Relaxed point defects in AsKNa2 (Fm-3m)

Each is one defect in a periodic cell, named by the atoms that it adds and removes. Nearby atoms may have rearranged, and its site needn't be the most stable one. Unless it was free, the lattice is the bulk crystal's, which may come from another functional.

One interstitial As atom (As13K12Na24, charge +1, atomic moments summing to 0.9 μB), relaxed in r2SCAN:
49
Lattice="0 7.3332 -7.3332 0 -7.3332 -7.3332 -10.9999 0 -3.6666" pbc="T T T"
As -7.329 -0.016 -14.622
K -3.391 0.022 -14.591
Na -5.361 -1.755 -13.136
Na -9.291 -1.747 -13.139
Na -1.877 -1.993 -12.754
Na -1.78 1.956 -12.82
Na -9.175 1.681 -12.69
Na -5.498 1.687 -12.66
As -7.324 -3.673 -12.094
As -10.962 -7.256 -10.961
K -10.671 -3.686 -10.974
K -3.99 -3.693 -10.951
K -7.335 -0.377 -10.953
As -10.966 -0.114 -10.963
K -0.271 -0.053 -10.975
K -10.946 3.65 -10.97
As -7.332 3.647 -10.957
As -3.698 -0.115 -10.946
K -3.728 3.641 -10.943
As -0.045 3.649 -10.87
As -7.333 -3.701 -9.822
Na -9.175 1.697 -9.237
Na -5.496 1.672 -9.214
Na -9.17 5.603 -9.242
Na -5.485 5.622 -9.226
Na -1.833 -5.346 -9.127
Na -1.834 -2.034 -9.126
Na -1.833 1.853 -9.123
Na -1.834 5.441 -9.125
Na -9.299 -5.618 -8.771
Na -5.363 -5.618 -8.78
Na -9.294 -1.76 -8.784
Na -5.378 -1.758 -8.784
K -7.33 3.659 -7.742
As -3.619 3.645 -7.374
K -3.402 -0.062 -7.275
As -7.334 -0.022 -7.292
As -3.632 -3.682 -7.199
K -7.327 -3.688 -6.841
Na -9.28 1.728 -5.809
Na -5.372 1.715 -5.803
Na -1.783 -1.981 -5.474
Na -9.171 -1.718 -5.353
Na -1.878 1.935 -5.433
Na -5.492 -1.732 -5.344
As -0.028 3.645 -3.714
K -0.253 0.015 -3.633
As -3.695 0.074 -3.619
K -7.331 0.336 -3.626

One interstitial K atom (As12K13Na24, charge +1), loosely relaxed in r2SCAN:
49
Lattice="0 7.3332 -7.3332 0 -7.3332 -7.3332 -10.9999 0 -3.6666" pbc="T T T"
Na -9.75 1.145 -16.36
K -3.562 -0.113 -14.805
As -7.379 -0.027 -14.744
Na -5.488 -1.828 -12.972
Na -5.436 1.534 -12.967
Na -9.096 -1.863 -12.887
Na -1.792 -1.85 -12.932
Na -1.929 1.842 -12.88
Na -9.174 1.779 -12.834
As -7.2 -3.612 -11.313
K -3.661 -3.565 -11.127
As -3.672 -0.007 -11.089
K -3.902 3.692 -11.098
K -10.758 -3.736 -10.986
As -0.047 -3.7 -10.96
As -10.993 -0.039 -10.995
K -7.343 -0.024 -11.032
K -10.982 3.552 -10.956
K -0.285 -0.247 -10.693
As -7.477 3.547 -10.74
Na -1.817 2.103 -9.394
Na -5.294 -5.52 -9.278
Na -1.846 5.399 -9.273
Na -5.499 -1.831 -9.226
Na -5.576 1.799 -9.191
Na -5.572 5.475 -9.185
Na -1.824 -5.437 -9.143
Na -9.227 -1.602 -9.111
Na -9.201 1.781 -9.095
Na -9.217 5.362 -9.121
Na -1.834 -2.129 -9.021
K -7.908 -4.275 -8.427
K -3.358 0.23 -7.742
As -0.084 7.238 -7.451
As -10.986 -3.712 -7.429
K -7.33 3.625 -7.363
As -3.626 3.662 -7.446
As -3.677 -3.667 -7.331
As -7.291 -0.034 -7.329
K -6.714 -3.074 -6.237
Na -4.871 -1.143 -5.772
Na -9.112 1.786 -5.558
Na -5.446 1.921 -5.595
Na -1.732 -1.887 -5.547
Na -9.378 -1.833 -5.521
Na -1.868 1.837 -5.498
K -7.335 -0.037 -3.704
As -3.588 0.055 -3.64
K -0.132 0.075 -3.635

As in place of one K atom (As13K11Na24, charge -4), loosely relaxed in r2SCAN:
48
Lattice="0 7.3332 -7.3332 0 -7.3332 -7.3332 -10.9999 0 -3.6666" pbc="T T T"
As -7.34 -0.334 -14.663
K -10.925 0.142 -14.66
K -3.748 0.131 -14.674
Na -8.882 2.099 -13.066
Na -5.83 2.058 -13.087
Na -9.161 -1.86 -12.878
Na -5.502 -1.868 -12.85
Na -1.831 -1.824 -12.835
Na -1.834 1.86 -12.836
As -7.342 -3.677 -11.341
K -10.942 3.67 -11.107
K -3.839 3.678 -11.146
As -10.984 0.028 -10.999
K -7.343 -0.002 -11.001
As -3.683 -0.021 -11.009
As -10.994 7.307 -11.006
K -10.82 -3.672 -10.861
K -3.713 -3.662 -10.904
As -0.4 3.663 -10.944
As -7.329 3.677 -10.662
Na -1.731 -5.483 -9.163
Na -1.726 -1.847 -9.168
Na -1.939 1.849 -9.172
Na -9.166 1.874 -9.153
Na -1.933 5.482 -9.17
Na -5.509 1.854 -9.14
Na -9.172 5.468 -9.144
Na -5.517 5.484 -9.123
Na -5.77 -5.236 -8.955
Na -8.832 -5.277 -8.914
Na -8.822 -2.075 -8.92
Na -5.763 -2.094 -8.945
As -7.321 -3.68 -7.354
As -3.247 -3.653 -7.391
K -10.913 -0.131 -7.326
K -3.74 -0.132 -7.338
As -7.328 0.328 -7.344
K -7.323 3.664 -7.337
As -3.603 3.682 -7.292
Na -5.818 -2.064 -5.76
Na -8.871 -2.12 -5.732
Na -9.147 1.854 -5.56
Na -1.828 -1.851 -5.495
Na -1.83 1.839 -5.505
Na -5.493 1.858 -5.519
K -7.34 -0.008 -3.673
As -3.672 0.036 -3.655
As -0.062 3.656 -3.715

As in place of one K atom (As13K11Na24, charge -1, atomic moments summing to 0.5 μB), loosely relaxed in r2SCAN:
48
Lattice="0 7.3332 -7.3332 0 -7.3332 -7.3332 -10.9999 0 -3.6666" pbc="T T T"
As -7.282 -0.154 -14.651
K -10.871 0.263 -14.678
K -3.999 0.188 -14.413
Na -6.643 2.793 -13.89
Na -1.846 1.622 -12.993
Na -1.706 -1.817 -12.851
Na -5.388 -2.033 -12.798
Na -9.12 -1.809 -12.728
Na -9.025 1.628 -12.565
K -4.042 3.138 -11.367
K -10.959 3.803 -11.284
K -6.776 0.192 -11.195
As -7.206 -3.687 -11.041
K -3.421 -3.675 -10.987
As -0.947 3.609 -11.011
As -3.501 -0.214 -10.925
As -10.945 -0.028 -10.943
As -7.309 3.672 -10.911
K -10.839 -3.594 -10.643
Na -5.351 -5.366 -9.262
Na -1.629 -1.883 -9.166
Na -5.426 5.409 -9.156
Na -2.241 5.568 -9.16
Na -1.658 -5.578 -9.139
Na -8.682 -5.543 -9.127
Na -5.445 -2.011 -9.076
Na -8.513 -1.76 -9.122
Na -1.995 1.722 -9.099
Na -9.166 1.775 -9.132
Na -9.17 5.475 -9.138
Na -5.526 1.942 -8.949
As -3.617 -3.674 -7.365
K -3.652 -0.023 -7.388
K -10.871 -0.438 -7.292
As -7.157 0.141 -7.275
As -10.909 3.638 -7.309
As -3.61 3.648 -7.298
K -7.413 3.698 -7.268
As -9.609 -3.668 -7.238
Na -5.462 -1.8 -5.564
Na -2.101 -1.755 -5.479
Na -9.189 1.825 -5.474
Na -1.627 1.806 -5.465
Na -5.397 1.874 -5.482
Na -8.66 -1.734 -5.442
As -10.882 -0.001 -3.653
As -3.678 0.079 -3.667
K -7.148 0.021 -3.593

As in place of one Na atom (As13K12Na23, charge +2), relaxed in r2SCAN:
48
Lattice="0 7.3332 -7.3332 0 -7.3332 -7.3332 -10.9999 0 -3.6666" pbc="T T T"
As -10.698 0.106 -18.031
As -7.648 0.091 -14.985
K -3.636 0.077 -14.668
As -10.994 -3.685 -14.634
Na -9.297 1.901 -12.871
Na -5.575 1.956 -12.905
Na -9.282 -1.92 -12.811
Na -5.326 -1.937 -12.761
Na -1.884 -1.906 -12.731
Na -1.793 1.893 -12.721
As -7.25 -3.578 -11.113
K -7.368 0.031 -11.065
As -3.715 0.005 -11.09
As -7.355 3.641 -11.051
K -3.755 3.606 -11.092
K -3.618 -3.71 -10.941
As -0.098 3.79 -10.878
K -0.186 -0.121 -10.826
K -10.797 -3.706 -10.735
Na -5.517 -5.452 -9.265
Na -5.467 5.446 -9.278
Na -2.054 5.391 -9.287
As -9.179 -5.958 -9.178
Na -5.504 -1.821 -9.176
Na -9.186 -1.641 -9.158
Na -9.191 1.826 -9.176
Na -5.541 1.813 -9.209
Na -9.16 5.384 -9.186
Na -1.789 -5.343 -9.132
Na -1.901 1.881 -9.135
Na -1.805 -1.957 -9.001
K -7.565 -3.72 -7.603
K -7.322 3.654 -7.381
As -3.687 3.732 -7.356
As -3.674 -3.717 -7.337
As -7.339 0.01 -7.349
K -3.675 0.001 -7.35
As -0.012 0.01 -7.334
K -0.035 3.664 -7.314
Na -5.55 -1.959 -5.683
Na -5.44 1.873 -5.564
Na -9.053 -1.909 -5.521
Na -1.866 -1.798 -5.481
Na -1.813 1.8 -5.482
Na -9.058 1.893 -5.478
K -7.127 -0.077 -3.848
As -3.631 0.03 -3.627
K -0.005 0.034 -3.59

As in place of one Na atom (As13K12Na23, charge +4), relaxed in r2SCAN:
48
Lattice="0 7.3332 -7.3332 0 -7.3332 -7.3332 -10.9999 0 -3.6666" pbc="T T T"
As -7.661 0.341 -14.994
K -3.683 0.186 -14.678
Na -5.173 -1.862 -12.864
Na -1.844 1.833 -12.868
Na -9.407 -1.841 -12.83
Na -9.167 1.827 -12.788
Na -5.588 1.936 -12.811
Na -1.843 -1.887 -12.725
As -3.767 -0.04 -11.078
K -3.712 3.552 -11.091
K -3.608 -3.774 -10.953
K -10.956 3.644 -10.958
As -7.35 3.677 -10.997
K -0.094 -0.077 -10.948
K -7.368 -0.008 -10.938
As -10.661 -7.005 -10.685
As -7.629 -3.956 -10.687
Na -5.484 5.429 -9.291
As -9.167 -5.506 -9.16
Na -5.479 -5.45 -9.152
Na -1.778 -5.389 -9.204
Na -1.9 -1.859 -9.159
Na -9.169 -1.798 -9.166
Na -9.165 1.842 -9.178
Na -5.547 1.814 -9.2
Na -9.163 5.473 -9.173
Na -2.177 5.504 -9.162
Na -5.449 -1.803 -9.061
Na -1.862 1.71 -9.102
As -10.658 -4.036 -7.683
K -0.076 -3.599 -7.378
K -10.961 0.046 -7.38
K -7.374 3.626 -7.391
As -3.657 3.715 -7.353
As -3.663 -3.683 -7.338
K -7.266 -3.574 -7.286
As -7.324 0.015 -7.315
K -3.68 0.021 -7.338
As -0.004 0.007 -7.347
As -10.977 3.673 -7.343
Na -1.893 -1.769 -5.617
Na -5.48 1.733 -5.55
Na -8.902 -1.777 -5.451
Na -5.433 -1.847 -5.513
Na -9.146 1.838 -5.535
Na -1.778 1.817 -5.515
K -7.205 -0.027 -3.695
As -3.565 -0.023 -3.628

As in place of one Na atom (As13K12Na23, charge -2), loosely relaxed in r2SCAN:
48
Lattice="0 7.3332 -7.3332 0 -7.3332 -7.3332 -10.9999 0 -3.6666" pbc="T T T"
As -10.748 0.78 -17.268
As -10.93 -3.612 -14.608
As -7.099 -0.071 -14.468
K -3.308 0.102 -14.49
K -10.842 0.284 -14.261
Na -5.7 2.191 -13.205
Na -5.29 -1.82 -12.868
Na -9.01 -1.777 -12.726
Na -1.472 -1.555 -12.707
Na -8.912 1.909 -12.578
Na -1.917 2.076 -12.497
As -7.131 -3.503 -11.088
K -3.568 -3.515 -10.954
K -6.881 0.027 -11.007
K -3.925 3.644 -10.971
K -10.99 3.668 -11.018
As -3.53 0.024 -10.856
As -10.914 0.062 -10.924
As -7.283 3.717 -10.882
As -0.174 3.796 -10.861
K -10.882 -3.495 -10.772
Na -2.096 5.389 -9.299
Na -5.346 -5.513 -9.156
Na -8.876 -1.629 -9.197
Na -1.61 -5.54 -9.106
Na -1.702 -1.811 -9.122
Na -9.082 1.885 -9.134
Na -1.891 1.945 -9.092
Na -9.208 5.666 -9.057
Na -5.512 5.676 -9.092
Na -5.477 1.864 -9.01
Na -5.644 -2.097 -8.851
K -8.528 -4.841 -8.51
K -10.995 -0.116 -7.577
As -3.563 -3.634 -7.31
K -3.644 -0.026 -7.347
As -7.255 0.092 -7.337
As -3.662 3.643 -7.294
K -7.303 3.715 -7.243
Na -8.895 -2.107 -5.819
Na -5.664 -1.753 -5.504
Na -9.318 1.772 -5.477
Na -1.837 1.91 -5.463
Na -1.957 -1.844 -5.42
Na -5.484 1.843 -5.415
As -10.967 -0.599 -4.552
As -3.748 0.023 -3.709
K -7.65 0.111 -3.616

As in place of one Na atom (As13K12Na23, charge +1, atomic moments summing to 0.5 μB), loosely relaxed in r2SCAN:
48
Lattice="0 7.3332 -7.3332 0 -7.3332 -7.3332 -10.9999 0 -3.6666" pbc="T T T"
As -10.778 -0.059 -18.115
As -9.228 1.088 -16.459
As -7.577 -0.058 -14.911
K -3.667 0.125 -14.671
As -10.998 -3.703 -14.615
Na -9.329 1.873 -12.953
Na -5.549 2.016 -12.895
Na -9.241 -1.92 -12.8
Na -5.346 -1.89 -12.816
Na -1.876 -1.884 -12.793
Na -1.747 1.88 -12.69
As -7.204 -3.473 -11.165
K -7.334 0.071 -11.142
As -3.711 0.054 -11.093
As -7.36 3.636 -11.068
K -3.717 3.707 -11.106
K -3.627 -3.612 -10.926
K -0.259 -0.188 -10.78
K -10.625 -3.818 -10.611
Na -5.55 -5.439 -9.322
Na -5.549 -1.777 -9.198
Na -9.174 -1.515 -9.175
Na -9.178 1.834 -9.176
Na -5.514 1.837 -9.231
Na -1.938 1.915 -9.156
Na -9.176 5.307 -9.172
Na -2.015 5.445 -9.223
Na -5.477 5.458 -9.247
Na -1.796 -5.327 -9.116
Na -1.734 -2.029 -8.894
K -7.687 -3.819 -7.751
As -7.33 0.038 -7.351
K -7.297 3.648 -7.352
As -3.678 3.734 -7.358
As -3.682 -3.701 -7.337
K -3.681 -0.001 -7.339
As -0.024 0.034 -7.327
K -0.037 3.645 -7.348
Na -5.629 -1.985 -5.746
Na -9.076 -1.923 -5.552
Na -1.801 -1.783 -5.482
Na -1.832 1.824 -5.457
Na -5.421 1.911 -5.521
Na -9.019 1.887 -5.449
K -7.155 -0.1 -3.845
As -3.642 0.06 -3.606
As -0.134 -3.461 -3.509
K -0.019 0.06 -3.537

As in place of one Na atom (As13K12Na23, charge +3, atomic moments summing to 0.4 μB), loosely relaxed in r2SCAN:
48
Lattice="0 7.3332 -7.3332 0 -7.3332 -7.3332 -10.9999 0 -3.6666" pbc="T T T"
As -7.588 0.236 -14.891
K -3.705 0.143 -14.667
Na -1.835 1.826 -12.864
Na -5.274 -1.886 -12.822
Na -1.86 -1.877 -12.752
Na -9.333 -1.833 -12.838
Na -9.172 1.821 -12.799
Na -5.572 1.921 -12.811
As -3.742 -0.028 -11.068
K -3.688 3.569 -11.075
K -3.608 -3.761 -10.96
K -7.362 -0.013 -10.957
K -10.962 3.653 -10.964
As -7.344 3.675 -10.999
K -0.093 -0.088 -10.943
As -10.759 -7.096 -10.763
As -7.484 -3.803 -10.85
Na -5.483 5.449 -9.279
Na -5.498 -5.452 -9.166
Na -1.783 -5.414 -9.19
Na -1.895 -1.853 -9.155
Na -9.162 -1.813 -9.178
Na -9.165 1.84 -9.177
Na -5.541 1.823 -9.199
Na -9.163 5.487 -9.172
Na -2.103 5.51 -9.152
As -9.199 -5.526 -9.123
Na -5.453 -1.817 -9.103
Na -1.845 1.741 -9.12
As -10.754 -3.949 -7.584
K -0.034 -3.614 -7.369
K -10.96 0.028 -7.37
K -7.367 3.649 -7.38
As -3.663 3.715 -7.363
As -3.662 -3.686 -7.335
K -7.286 -3.601 -7.319
As -7.327 0.01 -7.319
K -3.683 0.023 -7.345
As -0.003 0.002 -7.342
As -10.983 3.671 -7.339
Na -1.88 -1.782 -5.602
Na -8.948 -1.794 -5.454
Na -5.444 -1.843 -5.511
Na -9.14 1.85 -5.517
Na -5.482 1.757 -5.547
Na -1.784 1.815 -5.513
K -7.244 0.009 -3.677
As -3.578 -0.021 -3.631

As in place of one Na atom (As13K12Na23, charge -1, atomic moments summing to 0.5 μB), loosely relaxed in r2SCAN:
48
Lattice="0 7.3332 -7.3332 0 -7.3332 -7.3332 -10.9999 0 -3.6666" pbc="T T T"
As -10.893 0.136 -17.103
As -10.932 -3.624 -14.602
K -3.247 0.118 -14.46
As -7.105 -0.074 -14.436
K -10.863 0.149 -14.164
Na -5.75 2.211 -13.171
Na -5.297 -1.675 -12.791
Na -9.02 -1.845 -12.65
Na -9.049 2.043 -12.545
Na -1.804 -1.784 -12.384
Na -1.899 1.929 -12.369
As -7.209 -3.618 -11.09
K -6.999 0.075 -10.959
K -3.877 3.699 -11.01
K -10.936 4.158 -10.959
K -10.907 -4.017 -10.92
K -3.809 -3.539 -10.893
As -10.911 0.057 -10.926
As -7.299 3.817 -10.89
As -0.134 3.814 -10.851
As -3.571 0.024 -10.751
Na -1.889 -5.444 -9.446
Na -2.027 5.539 -9.386
Na -8.996 -1.747 -9.26
Na -9.07 1.963 -9.208
Na -5.404 -5.588 -9.084
Na -5.356 1.834 -9.062
Na -5.436 5.755 -9.122
Na -1.712 -1.889 -9.015
Na -1.819 2.021 -8.974
Na -5.724 -2.119 -8.8
Na -8.98 5.509 -8.757
K -8.647 -5.015 -8.542
K -10.996 -0.002 -7.69
As -7.211 0.11 -7.415
As -3.528 -3.715 -7.297
K -3.607 -0.072 -7.321
K -7 3.762 -7.261
As -3.562 3.811 -7.261
Na -8.857 -1.975 -5.94
Na -9.002 1.927 -5.835
Na -1.804 2.01 -5.565
Na -1.812 -1.929 -5.522
Na -5.653 -1.726 -5.488
Na -5.458 1.779 -5.406
As -10.915 -0.013 -4.765
As -3.722 0.041 -3.756
K -7.721 0.076 -3.615

K in place of one As atom (As11K13Na24, charge +4), relaxed in r2SCAN:
48
Lattice="0 7.3332 -7.3332 0 -7.3332 -7.3332 -10.9999 0 -3.6666" pbc="T T T"
As -7.406 0.001 -14.72
K -0.063 0 -14.666
K -3.794 0.021 -14.648
Na -9.135 1.852 -12.853
Na -9.143 -1.863 -12.846
Na -5.598 -1.712 -12.835
Na -5.609 1.732 -12.802
Na -2.116 -2.146 -12.513
Na -2.12 2.16 -12.521
As -7.426 -3.741 -11.002
K -4.071 -3.656 -10.996
As -0.016 -3.67 -10.999
K -7.508 -0.012 -10.986
As -3.692 0 -11.048
K -10.997 3.431 -10.994
As -7.42 3.742 -11
K -4.057 3.655 -10.981
As -0.013 3.668 -10.998
K -0.02 -0.006 -10.749
Na -2.103 -5.188 -9.485
Na -2.095 5.189 -9.48
Na -5.529 -5.611 -9.177
Na -9.142 -1.869 -9.163
Na -1.903 -1.864 -9.181
Na -5.511 1.688 -9.171
Na -9.122 1.865 -9.157
Na -1.881 1.871 -9.175
Na -5.507 5.616 -9.167
Na -5.503 -1.687 -9.143
Na -8.944 -5.204 -8.857
Na -8.934 5.197 -8.851
K -6.988 -3.654 -7.351
As -3.615 -3.739 -7.335
K -0.029 -3.431 -7.34
As -7.334 -0.004 -7.293
K -3.504 0.01 -7.338
As -0.011 0.001 -7.332
K -6.976 3.654 -7.347
As -3.605 3.742 -7.327
Na -8.914 -2.141 -5.809
Na -8.909 2.137 -5.812
Na -1.885 -1.851 -5.469
Na -5.422 -1.724 -5.521
Na -5.445 1.707 -5.51
Na -1.881 1.865 -5.484
K -0.002 0.007 -3.918
K -7.261 -0.019 -3.687
As -3.62 0.003 -3.61

K in place of one As atom (As11K13Na24, charge +3, atomic moments summing to 0.4 μB), relaxed in r2SCAN:
48
Lattice="0 7.3332 -7.3332 0 -7.3332 -7.3332 -10.9999 0 -3.6666" pbc="T T T"
As -7.389 0.002 -14.707
K -0.032 -0.004 -14.667
K -3.789 0.015 -14.646
Na -9.143 -1.846 -12.846
Na -5.582 -1.738 -12.821
Na -5.599 1.749 -12.817
Na -9.13 1.849 -12.846
Na -2.09 -2.1 -12.562
Na -2.084 2.115 -12.555
As -7.389 -3.707 -11.003
K -4.002 -3.66 -11.001
As -0.016 -3.665 -11
K -7.472 -0.007 -10.988
As -3.695 0.013 -11.032
K -4.012 3.648 -10.986
As -7.393 3.71 -10.996
As -0.014 3.667 -10.998
K -0.018 0.006 -10.775
Na -2.072 -5.233 -9.441
Na -2.08 5.23 -9.443
Na -5.515 -5.582 -9.171
Na -9.131 -1.859 -9.16
Na -1.895 -1.859 -9.182
Na -5.504 -1.715 -9.168
Na -5.521 1.716 -9.16
Na -9.129 1.854 -9.157
Na -1.894 1.866 -9.18
Na -5.512 5.585 -9.152
Na -8.958 -5.23 -8.899
Na -8.961 5.231 -8.902
As -3.64 -3.708 -7.335
K -7.037 -3.646 -7.35
K -0.021 -3.447 -7.334
As -7.334 -0.01 -7.297
K -3.545 0.007 -7.343
As -0.014 0.001 -7.333
K -0.014 3.448 -7.33
K -7.043 3.659 -7.332
As -3.645 3.705 -7.33
Na -8.952 -2.112 -5.763
Na -8.953 2.101 -5.765
Na -1.89 -1.852 -5.478
Na -5.444 -1.746 -5.526
Na -5.449 1.742 -5.517
Na -1.882 1.848 -5.483
K -0.007 -0.004 -3.891
K -7.242 -0.011 -3.683
As -3.646 -0.002 -3.63

K in place of one As atom (As11K13Na24, charge +1, atomic moments summing to 0.5 μB), relaxed in r2SCAN:
48
Lattice="0 7.3332 -7.3332 0 -7.3332 -7.3332 -10.9999 0 -3.6666" pbc="T T T"
As -7.349 0.002 -14.65
K -3.812 -0.002 -14.646
Na -9.141 1.867 -12.863
Na -9.127 -1.848 -12.846
Na -5.552 -1.757 -12.803
Na -5.567 1.759 -12.804
Na -2.051 -2.036 -12.689
Na -2.042 2.033 -12.632
As -0.015 -3.67 -10.996
As -7.273 -3.586 -10.994
K -3.912 -3.648 -11.018
K -10.995 -3.496 -11.003
K -7.443 0.005 -10.984
As -3.707 0.023 -10.981
K -3.944 3.647 -10.978
As -7.356 3.666 -11
As -0.016 3.666 -11.001
K -0.02 0.01 -10.851
Na -2.03 -5.3 -9.367
Na -2.052 5.286 -9.307
Na -5.507 -5.547 -9.176
Na -9.12 -1.86 -9.152
Na -1.882 -1.859 -9.2
Na -5.503 -1.72 -9.18
Na -1.912 1.865 -9.187
Na -5.524 1.722 -9.141
Na -9.148 1.856 -9.141
Na -5.524 5.548 -9.149
Na -8.975 -5.293 -9.028
Na -9.016 5.31 -8.974
K -7.107 -3.646 -7.353
K -0.028 -7.326 -7.337
As -3.68 -3.664 -7.334
As -7.327 -0.023 -7.349
K -3.573 -0.004 -7.349
As -0.016 -0.001 -7.335
K -0.04 3.497 -7.331
K -7.134 3.649 -7.322
As -3.762 3.585 -7.338
Na -9.004 -2.022 -5.692
Na -8.971 2.033 -5.637
Na -1.89 -1.868 -5.46
Na -5.462 -1.757 -5.536
Na -5.474 1.752 -5.535
Na -1.893 1.851 -5.485
K -0.01 -0.007 -3.819
K -7.215 -0.001 -3.685
As -3.679 -0.003 -3.68

Na in place of one As atom (As11K12Na25, charge -2), relaxed in r2SCAN:
48
Lattice="0 7.3332 -7.3332 0 -7.3332 -7.3332 -10.9999 0 -3.6666" pbc="T T T"
K -3.789 -0.03 -14.661
As -7.249 0.014 -14.564
Na -9.125 -1.856 -12.832
Na -1.881 -1.88 -12.79
Na -5.489 -1.813 -12.799
Na -9.126 1.846 -12.836
Na -5.477 1.806 -12.799
Na -1.905 1.859 -12.802
Na -10.998 -7.33 -10.995
As -7.244 -3.609 -10.994
K -3.71 -3.649 -11.005
K -7.326 0.009 -10.994
As -7.245 3.591 -11.011
K -3.73 3.674 -11.008
As -3.666 0.004 -10.925
K -0.001 -0.001 -10.888
Na -5.48 -5.482 -9.159
Na -1.897 -5.478 -9.237
Na -9.12 -1.855 -9.173
Na -5.499 -1.785 -9.163
Na -1.857 -1.843 -9.176
Na -5.498 1.788 -9.17
Na -9.139 1.852 -9.163
Na -1.878 1.858 -9.169
Na -5.508 5.488 -9.176
Na -1.92 5.481 -9.211
Na -9.081 -5.471 -9.124
Na -9.092 5.469 -9.096
K -10.987 -0.003 -7.456
As -7.329 -0.007 -7.409
As -10.998 -3.662 -7.334
K -7.267 -3.671 -7.326
As -3.753 -3.586 -7.326
K -0.001 -3.597 -7.344
K -3.671 -0.006 -7.341
As -0.001 0.002 -7.338
As -3.749 3.611 -7.338
K -0.002 3.599 -7.335
K -7.285 3.654 -7.333
Na -9.114 1.879 -5.551
Na -9.087 -1.851 -5.528
Na -5.521 -1.803 -5.532
Na -1.872 -1.849 -5.499
Na -5.514 1.819 -5.54
Na -1.874 1.854 -5.505
As -3.746 -0.004 -3.775
K -7.205 0.042 -3.662
As 0 3.662 -3.67

Na in place of one As atom (As11K12Na25, charge -4), relaxed in r2SCAN:
48
Lattice="0 7.3332 -7.3332 0 -7.3332 -7.3332 -10.9999 0 -3.6666" pbc="T T T"
K -3.766 -0.096 -14.665
As -7.206 0.013 -14.509
Na -9.113 -1.907 -12.805
Na -5.486 -1.845 -12.772
Na -5.4 1.782 -12.779
Na -1.846 1.781 -12.774
Na -9.13 1.873 -12.809
Na -1.816 -1.788 -12.725
Na -10.999 -7.33 -11
As -7.255 -3.652 -10.996
K -3.685 -3.632 -10.976
K -7.317 0.015 -10.994
As -7.187 3.538 -11.017
K -3.706 3.724 -11.038
As -3.699 -0.047 -10.842
K -0.026 -0.019 -10.757
Na -1.817 5.564 -9.279
Na -1.844 -5.557 -9.227
Na -9.117 -1.915 -9.184
Na -5.46 1.79 -9.195
Na -9.127 1.891 -9.213
Na -1.875 1.914 -9.155
Na -5.545 5.486 -9.192
Na -9.183 -5.546 -9.062
Na -5.451 -5.477 -9.141
Na -1.871 -1.89 -9.121
Na -5.539 -1.786 -9.142
Na -9.146 5.557 -9.119
K -10.962 0.013 -7.582
As -7.295 0.047 -7.491
K -7.312 3.634 -7.36
As -10.997 -3.664 -7.333
K -7.292 -3.719 -7.294
K -0.002 -3.689 -7.331
As -3.81 -3.533 -7.318
K -3.679 -0.012 -7.342
As 0 0 -7.336
As -10.997 3.669 -7.337
As -3.739 3.654 -7.34
K 0 3.692 -7.342
Na -9.149 -1.777 -5.556
Na -5.599 -1.78 -5.554
Na -9.182 1.786 -5.612
Na -5.511 1.846 -5.566
Na -1.868 -1.872 -5.527
Na -1.881 1.904 -5.527
As -3.792 -0.009 -3.828
K -7.229 0.108 -3.665

Na in place of one As atom (As11K12Na25, charge -1, atomic moments summing to 0.3 μB), loosely relaxed in r2SCAN:
48
Lattice="0 7.3332 -7.3332 0 -7.3332 -7.3332 -10.9999 0 -3.6666" pbc="T T T"
K -3.737 -0.014 -14.654
As -7.272 0.001 -14.596
Na -9.136 -1.858 -12.826
Na -1.879 -1.868 -12.762
Na -5.491 -1.802 -12.804
Na -5.484 1.808 -12.802
Na -9.128 1.86 -12.832
Na -1.915 1.884 -12.749
As -7.247 -3.604 -11.003
K -3.732 -3.644 -11.007
As -10.997 0.002 -11.002
K -7.346 0.01 -10.985
K -10.988 3.619 -11.011
As -7.252 3.598 -10.994
K -3.746 3.672 -11.006
As -3.702 -0.004 -10.921
K -0.005 0.015 -10.858
Na -5.482 -5.494 -9.159
Na -1.908 -5.448 -9.25
Na -9.124 -1.865 -9.162
Na -1.853 -1.852 -9.174
Na -5.501 -1.78 -9.163
Na -5.496 1.782 -9.172
Na -9.142 1.86 -9.164
Na -1.873 1.867 -9.176
Na -1.897 5.45 -9.25
Na -5.511 5.498 -9.175
Na -9.101 -5.444 -9.089
Na -9.09 5.45 -9.087
K -10.987 -0.015 -7.48
As -7.295 0.008 -7.415
As -10.998 -3.666 -7.336
K -7.249 -3.668 -7.329
As -3.743 -3.595 -7.341
K -0.013 -3.617 -7.329
K -3.649 -0.007 -7.35
K -7.262 3.648 -7.33
As -3.75 3.608 -7.334
As -10.998 3.667 -7.336
Na -9.083 -1.885 -5.585
Na -9.113 1.87 -5.575
Na -1.87 -1.86 -5.504
Na -5.511 -1.798 -5.532
Na -5.505 1.804 -5.531
Na -1.864 1.857 -5.508
Na -10.998 0.001 -3.667
K -7.258 0.021 -3.677
As -3.723 0.001 -3.737

Na in place of one As atom (As11K12Na25, charge -3, atomic moments summing to 0.4 μB), relaxed in r2SCAN:
48
Lattice="0 7.3332 -7.3332 0 -7.3332 -7.3332 -10.9999 0 -3.6666" pbc="T T T"
K -3.724 -0.077 -14.645
As -7.209 0.003 -14.522
Na -9.123 -1.889 -12.812
Na -5.482 -1.83 -12.789
Na -5.437 1.784 -12.78
Na -9.123 1.866 -12.817
Na -1.82 -1.839 -12.73
Na -1.859 1.827 -12.733
K -3.701 -3.655 -10.986
As -7.256 -3.635 -10.994
As -10.997 0.001 -11.002
K -7.329 0.008 -10.987
As -7.243 3.592 -11.017
K -3.734 3.72 -11.017
As -3.68 -0.001 -10.884
K -0.026 -0.006 -10.769
Na -1.846 -5.545 -9.275
Na -1.85 5.539 -9.282
Na -9.12 -1.914 -9.184
Na -5.51 -1.797 -9.152
Na -5.483 1.799 -9.186
Na -9.14 1.895 -9.197
Na -1.877 1.912 -9.153
Na -5.538 5.52 -9.189
Na -9.145 -5.533 -9.056
Na -5.458 -5.509 -9.141
Na -1.857 -1.891 -9.139
Na -9.147 5.542 -9.075
K -10.963 0.003 -7.568
As -7.316 0.003 -7.453
K -7.296 3.656 -7.351
Na 0 -7.331 -7.334
As -10.998 -3.665 -7.334
K -7.263 -3.715 -7.316
K -0.002 -3.674 -7.329
As -3.752 -3.589 -7.318
K -3.667 -0.005 -7.348
As -3.741 3.639 -7.342
As -10.997 3.668 -7.336
K -0.002 3.676 -7.344
Na -9.134 -1.823 -5.599
Na -5.56 -1.777 -5.553
Na -9.178 1.842 -5.606
Na -1.876 -1.863 -5.517
Na -5.517 1.833 -5.548
Na -1.872 1.888 -5.523
As -3.789 0 -3.812
K -7.269 0.087 -3.686
